Relaxed structures from a DFT study of interstitial F at the threading mixed (a+c) dislocation in GaN (P63mc)

They can include metastable forms and reference structures, such as a clean host or a free molecule. Learned potentials proposed many of the starting structures, and made any amorphous part.

The defect in the dipole's cell (FGa336N336, charge -1), relaxed in r2SCAN:
673
Lattice="19.2073 -19.3712 2.4399 18.9034 19.3712 -3.2153 0 0 10.3674" pbc="T T T"
N 13.844 11.937 -1.998
N 21.743 9.212 -1.762
N 17.041 11.957 -1.786
N 23.379 11.992 -1.775
N 20.23 11.971 -1.716
N 15.714 14.801 -1.683
N 18.852 14.752 -1.594
N 21.993 14.758 -1.601
Ga 28.057 7.448 -1.526
Ga 13.745 10.087 -1.46
Ga 26.474 10.162 -1.374
N 20.674 17.539 -1.392
N 17.504 17.566 -1.385
Ga 15.328 7.257 -1.338
Ga 26.622 4.723 -1.165
Ga 24.928 7.427 -1.214
Ga 16.944 10.091 -1.214
Ga 23.329 10.157 -1.168
Ga 15.432 12.92 -1.21
Ga 24.973 12.916 -1.171
Ga 18.571 7.336 -1.119
Ga 21.772 7.388 -1.083
Ga 20.153 10.124 -1.116
Ga 18.643 12.888 -1.067
Ga 21.823 12.905 -1.057
Ga 23.499 4.663 -0.966
Ga 28.581 2.092 -0.864
Ga 20.331 4.611 -0.924
Ga 17.287 15.684 -0.922
Ga 20.442 15.673 -0.89
Ga 25.401 1.96 -0.76
Ga 22.264 1.878 -0.678
Ga 19.119 18.451 -0.673
Ga 35.346 0.953 -0.613
Ga 32.2 1.218 -0.641
Ga 19.116 1.825 -0.647
N 32.577 4.77 -0.39
N 7.095 4.655 -0.265
Ga 12.846 0.542 -0.127
Ga 34.17 3.757 -0.127
N 10.367 4.585 -0.089
Ga 9.889 0.848 0.043
N 8.878 7.415 -0.042
Ga 3.588 0.926 0.073
Ga 6.748 0.921 0.057
N 10.555 10.228 0.149
N 29.562 4.801 0.235
Ga 16.771 -3.801 0.296
Ga 5.459 3.707 0.277
Ga 8.665 3.675 0.349
N 12.137 7.318 0.266
N 13.744 4.395 0.44
N 27.994 7.473 0.413
Ga 7.224 6.487 0.466
N 13.777 10.111 0.514
N 31.918 -4.633 0.565
Ga 11.936 3.58 0.579
N 15.355 7.25 0.633
N 26.427 10.185 0.57
N 12.208 -4.775 0.722
Ga 31.192 4.067 0.691
Ga 10.437 6.423 0.67
N 24.903 7.423 0.731
Ga 15.4 -6.594 0.82
N 26.593 4.7 0.777
N 18.583 7.319 0.843
N 16.957 10.097 0.751
N 20.147 10.129 0.84
N 23.303 10.168 0.781
N 15.444 12.936 0.767
N 24.926 12.95 0.778
N 10.659 -7.441 0.88
N 17.125 4.493 0.93
Ga 29.619 6.601 0.862
N 21.769 7.377 0.869
Ga 12.101 9.2 0.933
N 18.631 12.909 0.893
N 21.793 12.929 0.897
Ga 31.455 -6.374 0.974
N 20.351 4.581 1.034
N 23.506 4.638 0.983
N 17.263 15.726 1.038
N 33.518 -1.716 1.057
N 28.629 2.018 1.088
Ga 13.688 6.284 1.06
Ga 28.037 9.272 1.051
N 20.402 15.71 1.064
N 7.577 -7.388 1.24
Ga 13.847 -4.061 1.18
N 25.435 1.914 1.196
Ga 13.802 11.951 1.229
Ga 12.289 -6.587 1.329
N 9.246 -4.667 1.272
N 30.278 -0.523 1.328
N 35.371 1.007 1.347
N 32.24 1.301 1.301
N 15.989 1.645 1.341
N 19.138 1.782 1.31
N 22.289 1.847 1.278
Ga 26.515 6.537 1.29
Ga 15.327 9.131 1.257
Ga 24.902 9.25 1.34
N 19.084 18.494 1.281
Ga 33.296 -3.64 1.392
Ga 28.198 3.845 1.36
Ga 16.974 6.381 1.426
Ga 18.549 9.183 1.443
Ga 17.004 11.955 1.43
Ga 10.711 -9.245 1.491
N 6.2 -4.607 1.512
N 24.157 -0.899 1.538
N 27.244 -0.762 1.469
Ga 23.38 6.488 1.506
Ga 21.746 9.222 1.47
Ga 20.209 11.967 1.512
Ga 23.377 11.99 1.46
Ga 15.64 14.773 1.546
N 11.205 -1.984 1.563
N 21.023 -0.955 1.61
Ga 15.574 3.519 1.574
Ga 25.121 3.761 1.638
Ga 20.204 6.445 1.552
Ga 18.805 14.737 1.634
Ga 21.964 14.746 1.632
N 29.172 -3.414 1.734
N 8.076 -1.845 1.696
N 14.745 -1.364 1.692
N 17.865 -1.052 1.697
Ga 18.798 3.65 1.732
Ga 21.985 3.705 1.74
Ga 9.187 -6.505 1.782
N 26.08 -3.646 1.822
N 4.928 -1.826 1.783
Ga 35.158 -0.883 1.783
N 12.823 0.575 1.803
N 34.149 3.842 1.809
Ga 17.474 17.535 1.84
Ga 20.643 17.517 1.836
Ga 10.846 -3.823 1.852
N 22.945 -3.702 1.867
Ga 32.092 -0.653 1.851
Ga 27.095 1.092 1.899
Ga 30.342 1.426 1.949
N 19.825 -3.747 1.978
N 3.616 0.949 2.028
N 6.773 0.948 2.011
N 9.902 0.89 1.994
Ga 20.772 0.916 2.037
Ga 23.925 0.968 1.976
N 23.083 -14.719 2.133
N 21.607 -6.492 2.148
N 24.801 -6.461 2.109
Ga 7.797 -3.704 2.147
Ga 28.921 -1.599 2.129
Ga 17.643 0.835 2.083
Ga 33.846 1.983 2.118
N 19.909 -14.728 2.197
N 23.27 -9.229 2.239
N 16.748 -3.882 2.231
Ga 25.798 -1.767 2.241
Ga 14.644 0.581 2.242
N 5.485 3.729 2.235
N 21.637 -11.984 2.265
N 24.839 -11.96 2.254
N 20.093 -9.256 2.34
N 26.498 -9.186 2.311
N 18.465 -6.545 2.346
N 28.07 -6.399 2.251
Ga 4.68 -3.687 2.281
Ga 22.654 -1.831 2.31
N 8.696 3.709 2.311
N 16.787 -14.674 2.382
N 18.479 -11.981 2.425
Ga 19.513 -1.882 2.401
Ga 12.873 -1.394 2.401
Ga 9.716 -0.996 2.393
N 7.248 6.503 2.427
Ga 19.627 -18.453 2.549
Ga 27.808 -4.462 2.526
Ga 16.368 -2.038 2.515
Ga 3.379 -0.917 2.517
Ga 6.543 -0.922 2.469
N 11.965 3.605 2.536
N 31.075 3.768 2.505
N 16.941 -9.266 2.605
Ga 21.438 -4.626 2.637
Ga 24.577 -4.578 2.565
N 10.472 6.44 2.637
Ga 21.489 -15.682 2.735
N 15.345 -11.947 2.742
Ga 11.564 1.709 2.724
Ga 8.394 1.829 2.741
Ga 5.228 1.861 2.729
Ga 18.344 -15.689 2.843
Ga 23.231 -7.37 2.802
N 15.342 -6.566 2.758
Ga 18.361 -4.691 2.829
Ga 2.061 1.849 2.752
N 29.557 6.543 2.799
Ga 20.07 -12.926 2.939
Ga 23.235 -12.9 2.855
Ga 21.701 -10.155 2.923
Ga 24.886 -10.11 2.901
Ga 20.082 -7.418 2.922
Ga 26.453 -7.298 2.853
N 31.456 -6.381 2.941
Ga 32.683 4.672 2.855
N 12.135 9.199 2.906
N 13.798 -9.246 3.001
N 13.726 -3.777 2.997
Ga 7.112 4.63 2.956
N 13.744 6.294 3.038
N 27.988 9.244 2.991
Ga 18.556 -10.175 3.105
Ga 28.102 -10.086 3.053
Ga 10.367 4.544 3.123
Ga 16.944 -12.903 3.171
N 12.218 -11.9 3.185
Ga 16.968 -7.451 3.218
Ga 29.711 -7.247 3.212
N 26.46 6.496 3.233
Ga 8.864 7.405 3.174
N 15.358 9.134 3.224
N 13.813 11.988 3.192
N 12.226 -6.528 3.268
Ga 15.311 -4.73 3.316
N 33.331 -3.549 3.349
N 28.101 3.756 3.298
N 24.875 9.234 3.285
Ga 15.421 -10.156 3.437
N 10.654 -9.208 3.432
N 17.001 6.364 3.39
N 18.566 9.178 3.402
N 21.741 9.213 3.422
Ga 10.51 10.229 3.361
N 17.03 11.965 3.395
N 23.376 11.993 3.409
N 15.536 3.52 3.521
Ga 29.708 4.744 3.479
N 20.197 6.423 3.508
N 23.348 6.458 3.455
Ga 12.089 7.303 3.474
N 20.225 11.974 3.468
N 15.635 14.806 3.503
Ga 13.841 -12.818 3.583
N 25.058 3.711 3.582
N 18.824 14.755 3.59
N 21.982 14.759 3.583
Ga 13.848 -7.454 3.662
N 9.126 -6.462 3.725
N 35.139 -0.833 3.741
N 18.764 3.619 3.69
N 21.938 3.665 3.693
Ga 13.769 4.418 3.67
Ga 28.057 7.448 3.657
Ga 13.732 10.113 3.726
Ga 31.865 -4.676 3.794
N 10.748 -3.737 3.786
N 32.084 -0.629 3.796
Ga 15.324 7.266 3.846
Ga 26.473 10.162 3.81
N 20.668 17.538 3.792
N 17.49 17.565 3.798
Ga 12.28 -10.116 3.859
N 23.864 0.919 3.931
N 27.035 1.042 3.854
N 30.281 1.336 3.89
Ga 12.36 -4.73 3.969
N 17.596 0.792 4.033
N 20.719 0.867 3.99
Ga 26.623 4.722 4.019
Ga 24.928 7.426 3.97
Ga 16.941 10.095 3.971
Ga 23.328 10.157 4.015
Ga 15.425 12.92 3.989
Ga 24.971 12.916 4.013
Ga 10.726 -7.421 4.125
N 7.729 -3.653 4.092
N 28.854 -1.628 4.078
N 33.845 2.062 4.069
Ga 17.087 4.545 4.144
Ga 18.57 7.338 4.065
Ga 21.772 7.388 4.1
Ga 20.151 10.125 4.067
Ga 18.637 12.889 4.119
Ga 21.821 12.905 4.128
N 4.627 -3.645 4.231
N 25.743 -1.821 4.199
N 14.606 0.551 4.174
Ga 23.501 4.66 4.217
N 22.596 -1.885 4.263
Ga 33.496 -1.753 4.287
N 12.818 -1.321 4.336
Ga 28.586 2.091 4.322
Ga 20.332 4.611 4.26
Ga 17.251 15.686 4.261
Ga 20.428 15.673 4.293
N 19.457 -1.939 4.354
N 6.487 -0.874 4.424
N 9.658 -0.943 4.352
Ga 25.41 1.949 4.423
N 19.653 -18.422 4.505
Ga 7.603 -7.388 4.482
Ga 9.276 -4.693 4.517
N 24.52 -4.632 4.52
N 27.707 -4.573 4.481
N 16.363 -2.118 4.464
N 3.332 -0.874 4.471
Ga 32.199 1.22 4.539
Ga 19.117 1.826 4.536
Ga 22.267 1.876 4.506
Ga 19.112 18.449 4.511
N 21.375 -4.675 4.586
Ga 30.288 -0.528 4.598
Ga 35.347 0.955 4.572
Ga 15.971 1.721 4.564
N 21.509 -15.659 4.689
Ga 6.19 -4.622 4.75
Ga 27.233 -0.721 4.708
N 11.502 1.793 4.681
N 2.017 1.89 4.706
N 5.187 1.901 4.684
N 8.356 1.878 4.697
N 18.354 -15.655 4.793
N 23.245 -12.886 4.809
N 23.2 -7.394 4.757
N 26.445 -7.331 4.822
N 18.276 -4.752 4.771
Ga 11.153 -2.072 4.798
Ga 21.007 -0.919 4.839
Ga 24.145 -0.87 4.771
N 32.578 4.772 4.792
N 20.064 -12.91 4.888
N 21.684 -10.157 4.874
N 24.889 -10.113 4.86
N 20.03 -7.442 4.869
Ga 8.045 -1.878 4.923
Ga 14.72 -1.283 4.93
Ga 17.851 -0.991 4.92
N 7.095 4.656 4.919
N 18.519 -10.175 5.05
N 28.13 -10.09 5.022
Ga 4.898 -1.848 5.013
N 16.917 -12.879 5.113
Ga 22.928 -3.671 5.099
Ga 26.06 -3.619 5.06
Ga 28.967 -3.29 5.069
Ga 12.846 0.542 5.057
Ga 34.169 3.757 5.057
N 10.367 4.585 5.095
N 8.879 7.418 5.143
N 16.895 -7.483 5.16
N 29.755 -7.252 5.188
Ga 19.816 -3.71 5.213
Ga 9.889 0.848 5.226
Ga 6.747 0.921 5.241
Ga 18.101 -17.521 5.258
Ga 24.783 -6.427 5.336
N 15.187 -4.823 5.251
Ga 3.588 0.926 5.257
N 10.559 10.234 5.336
Ga 19.96 -14.763 5.431
Ga 23.117 -14.745 5.362
N 15.365 -10.172 5.377
Ga 21.607 -6.465 5.38
N 29.561 4.805 5.416
N 12.136 7.319 5.449
N 13.777 -12.852 5.522
Ga 21.666 -11.993 5.498
Ga 24.849 -11.964 5.48
Ga 23.276 -9.214 5.469
Ga 26.483 -9.17 5.532
Ga 28.03 -6.346 5.48
Ga 16.772 -3.801 5.48
Ga 5.459 3.707 5.461
Ga 8.665 3.676 5.533
Ga 16.861 -14.728 5.622
Ga 20.119 -9.247 5.577
N 13.77 -7.489 5.601
Ga 18.487 -6.517 5.587
N 31.701 -4.513 5.625
N 13.743 4.396 5.623
Ga 7.225 6.489 5.649
N 27.994 7.475 5.597
Ga 18.531 -12 5.663
N 13.779 10.113 5.693
N 12.216 -10.143 5.798
Ga 16.99 -9.277 5.847
Ga 11.935 3.58 5.763
N 15.355 7.251 5.815
N 26.427 10.186 5.754
N 12.207 -4.775 5.906
Ga 31.192 4.074 5.874
Ga 10.437 6.424 5.854
N 24.902 7.425 5.915
N 16.959 10.096 5.934
Ga 15.412 -11.985 5.983
Ga 15.4 -6.594 6.003
N 26.591 4.705 5.96
Ga 29.619 6.604 6.046
N 18.583 7.318 6.026
N 20.147 10.128 6.023
N 23.304 10.168 5.965
N 15.456 12.933 5.957
N 24.927 12.95 5.961
N 10.659 -7.441 6.063
Ga 31.398 -6.321 6.131
N 17.124 4.493 6.113
N 21.769 7.378 6.052
Ga 12.104 9.202 6.116
N 18.635 12.908 6.078
N 21.795 12.929 6.08
Ga 13.855 -9.279 6.245
N 33.498 -1.704 6.243
N 20.351 4.581 6.218
N 23.503 4.641 6.165
Ga 13.688 6.284 6.243
Ga 28.038 9.273 6.235
N 17.277 15.728 6.215
N 20.407 15.71 6.246
N 28.626 2.028 6.271
Ga 12.287 -11.942 6.428
N 7.576 -7.388 6.423
Ga 13.847 -4.061 6.363
N 25.428 1.924 6.375
Ga 15.327 9.131 6.439
Ga 13.799 11.959 6.401
Ga 12.289 -6.587 6.513
N 9.244 -4.667 6.456
N 30.265 -0.513 6.521
N 35.367 1.007 6.531
N 32.235 1.309 6.48
N 15.988 1.645 6.524
N 19.137 1.783 6.493
N 22.287 1.848 6.461
Ga 28.197 3.853 6.543
Ga 26.514 6.54 6.474
Ga 24.902 9.25 6.524
N 19.085 18.494 6.465
Ga 33.211 -3.616 6.563
N 27.23 -0.736 6.641
Ga 16.974 6.381 6.61
Ga 18.55 9.182 6.626
Ga 17.009 11.952 6.618
Ga 23.379 11.99 6.644
Ga 10.71 -9.245 6.675
N 6.196 -4.607 6.696
N 11.204 -1.984 6.747
N 24.152 -0.896 6.721
Ga 20.204 6.445 6.736
Ga 23.379 6.489 6.689
Ga 21.746 9.222 6.653
Ga 20.211 11.967 6.696
Ga 15.653 14.78 6.724
N 21.021 -0.955 6.793
Ga 15.574 3.519 6.758
Ga 25.118 3.767 6.82
Ga 18.811 14.738 6.816
Ga 21.967 14.746 6.814
N 28.984 -3.343 6.86
N 8.075 -1.845 6.879
N 14.745 -1.364 6.875
N 17.864 -1.051 6.88
Ga 18.797 3.651 6.915
Ga 21.984 3.706 6.923
Ga 9.186 -6.506 6.966
Ga 10.845 -3.823 7.035
N 22.932 -3.701 7.049
N 26.048 -3.648 7.009
N 4.925 -1.827 6.967
Ga 35.149 -0.882 6.973
Ga 32.079 -0.639 7.047
N 12.823 0.574 6.986
N 34.148 3.844 6.993
Ga 17.475 17.534 7.022
Ga 20.644 17.517 7.019
Ga 27.084 1.108 7.08
Ga 30.34 1.444 7.136
N 18.06 -17.468 7.213
N 19.821 -3.747 7.161
N 3.614 0.948 7.212
N 6.771 0.947 7.194
N 9.902 0.889 7.178
Ga 20.77 0.917 7.22
Ga 23.922 0.971 7.159
N 23.083 -14.719 7.317
N 21.606 -6.493 7.332
N 24.798 -6.462 7.295
Ga 7.794 -3.705 7.33
Ga 28.894 -1.564 7.346
Ga 17.643 0.835 7.267
Ga 33.843 1.985 7.302
N 19.909 -14.728 7.38
N 21.636 -11.985 7.449
N 24.84 -11.959 7.438
N 23.27 -9.23 7.423
N 28.069 -6.384 7.446
N 16.746 -3.882 7.415
Ga 25.796 -1.763 7.421
Ga 14.644 0.581 7.425
N 5.485 3.729 7.419
N 20.093 -9.257 7.524
N 26.499 -9.185 7.494
N 18.464 -6.545 7.53
Ga 4.675 -3.687 7.464
Ga 22.651 -1.831 7.493
N 8.695 3.709 7.495
N 16.787 -14.674 7.565
N 18.479 -11.981 7.608
Ga 19.511 -1.882 7.584
Ga 12.873 -1.394 7.585
Ga 9.716 -0.996 7.577
N 7.248 6.503 7.61
Ga 19.627 -18.453 7.734
Ga 27.777 -4.455 7.744
Ga 16.367 -2.038 7.699
Ga 3.376 -0.918 7.701
Ga 6.542 -0.922 7.653
N 11.965 3.604 7.719
N 31.073 3.771 7.686
N 16.942 -9.266 7.789
Ga 21.431 -4.626 7.821
Ga 24.558 -4.58 7.753
N 10.472 6.438 7.82
Ga 21.489 -15.682 7.919
N 15.345 -11.946 7.926
N 15.341 -6.566 7.941
Ga 11.564 1.708 7.908
Ga 2.059 1.848 7.936
Ga 8.394 1.829 7.924
Ga 5.227 1.86 7.913
Ga 18.345 -15.689 8.027
Ga 23.235 -12.9 8.038
Ga 23.229 -7.372 7.987
Ga 26.454 -7.297 8.039
Ga 18.358 -4.691 8.013
Ga 32.683 4.672 8.039
N 29.557 6.544 7.983
Ga 20.07 -12.926 8.123
Ga 21.701 -10.156 8.107
Ga 24.887 -10.109 8.085
Ga 20.081 -7.418 8.106
N 31.485 -6.349 8.102
Ga 7.112 4.63 8.14
N 12.137 9.19 8.09
Ga 28.105 -10.081 8.238
N 13.798 -9.246 8.184
N 13.726 -3.777 8.18
N 13.745 6.29 8.222
N 27.988 9.245 8.175
Ga 18.556 -10.175 8.289
Ga 10.366 4.542 8.306
Ga 16.944 -12.903 8.354
N 12.218 -11.899 8.369
Ga 16.967 -7.451 8.402
Ga 29.745 -7.23 8.395
N 26.459 6.498 8.417
Ga 8.864 7.405 8.357
N 15.369 9.116 8.407
N 12.226 -6.528 8.452
Ga 15.31 -4.729 8.5
N 33.355 -3.558 8.519
N 28.101 3.762 8.481
N 24.876 9.235 8.469
Ga 10.514 10.23 8.539
Ga 15.422 -10.156 8.62
N 10.654 -9.208 8.615
N 17.005 6.359 8.574
N 23.348 6.46 8.638
N 18.57 9.175 8.586
N 15.536 3.518 8.705
Ga 29.708 4.746 8.664
N 20.198 6.422 8.691
Ga 12.089 7.298 8.657
Ga 13.842 -12.816 8.766
Ga 13.848 -7.453 8.845
N 25.054 3.719 8.765
N 9.126 -6.462 8.908
N 35.138 -0.834 8.927
N 18.764 3.618 8.873
N 21.937 3.666 8.876
Ga 13.768 4.415 8.853
Ga 12.28 -10.115 9.042
N 10.748 -3.737 8.969
F 30.443 -3.522 8.967
N 32.083 -0.622 8.987
N 27.017 1.066 9.036
Ga 31.893 -4.663 9.082
N 23.859 0.924 9.114
N 30.284 1.35 9.076
Ga 12.359 -4.73 9.153
N 17.595 0.791 9.216
N 20.716 0.868 9.173
Ga 10.726 -7.421 9.309
N 7.729 -3.653 9.275
N 28.788 -1.565 9.291
N 33.845 2.063 9.254
Ga 17.088 4.542 9.329
N 4.629 -3.645 9.413
N 22.589 -1.884 9.446
N 25.727 -1.811 9.379
N 14.605 0.551 9.358
N 19.455 -1.939 9.538
Ga 33.489 -1.769 9.462
N 12.818 -1.321 9.519
N 9.658 -0.943 9.536
N 16.363 -2.119 9.648
N 6.487 -0.874 9.608
N 19.65 -18.423 9.689
Ga 7.603 -7.388 9.665
Ga 9.276 -4.693 9.7
N 24.517 -4.629 9.707
N 27.705 -4.541 9.705
N 3.333 -0.874 9.654
Ga 15.97 1.72 9.748
N 21.373 -4.674 9.77
Ga 30.273 -0.524 9.769
N 21.508 -15.66 9.872
N 23.202 -7.393 9.942
Ga 6.191 -4.622 9.933
Ga 27.205 -0.696 9.894
N 11.502 1.793 9.865
N 2.017 1.89 9.89
N 5.187 1.901 9.867
N 8.357 1.878 9.881
N 18.353 -15.655 9.976
N 23.245 -12.886 9.993
N 24.891 -10.112 10.044
N 26.45 -7.329 10.005
N 18.276 -4.752 9.955
Ga 11.152 -2.072 9.982
Ga 21.004 -0.918 10.023
Ga 24.136 -0.866 9.953
N 20.064 -12.91 10.072
N 21.685 -10.156 10.058
N 20.03 -7.442 10.053
Ga 8.045 -1.878 10.107
Ga 14.719 -1.283 10.114
Ga 17.849 -0.991 10.104
N 18.519 -10.175 10.233
N 28.132 -10.089 10.206
Ga 26.061 -3.609 10.236
Ga 29.046 -3.288 10.242
Ga 4.898 -1.848 10.196
N 16.917 -12.878 10.296
N 16.895 -7.483 10.344
Ga 22.927 -3.669 10.283
Ga 18.099 -17.521 10.443
N 29.777 -7.249 10.369
N 15.187 -4.823 10.435
Ga 19.815 -3.709 10.397
Ga 23.117 -14.745 10.545
Ga 24.786 -6.424 10.517
Ga 19.96 -14.764 10.615
N 15.365 -10.172 10.561
Ga 21.608 -6.465 10.563
N 13.777 -12.851 10.706
Ga 21.667 -11.993 10.682
Ga 24.849 -11.963 10.663
Ga 23.277 -9.213 10.653
Ga 26.486 -9.167 10.715
Ga 28.041 -6.341 10.653
Ga 16.861 -14.727 10.805
Ga 18.531 -12 10.847
Ga 20.12 -9.247 10.761
N 13.771 -7.489 10.785
Ga 18.487 -6.517 10.771
N 12.217 -10.143 10.981
Ga 16.99 -9.278 11.031
Ga 15.412 -11.985 11.167
Ga 13.856 -9.279 11.428
Ga 12.287 -11.941 11.612
N 18.06 -17.468 12.397
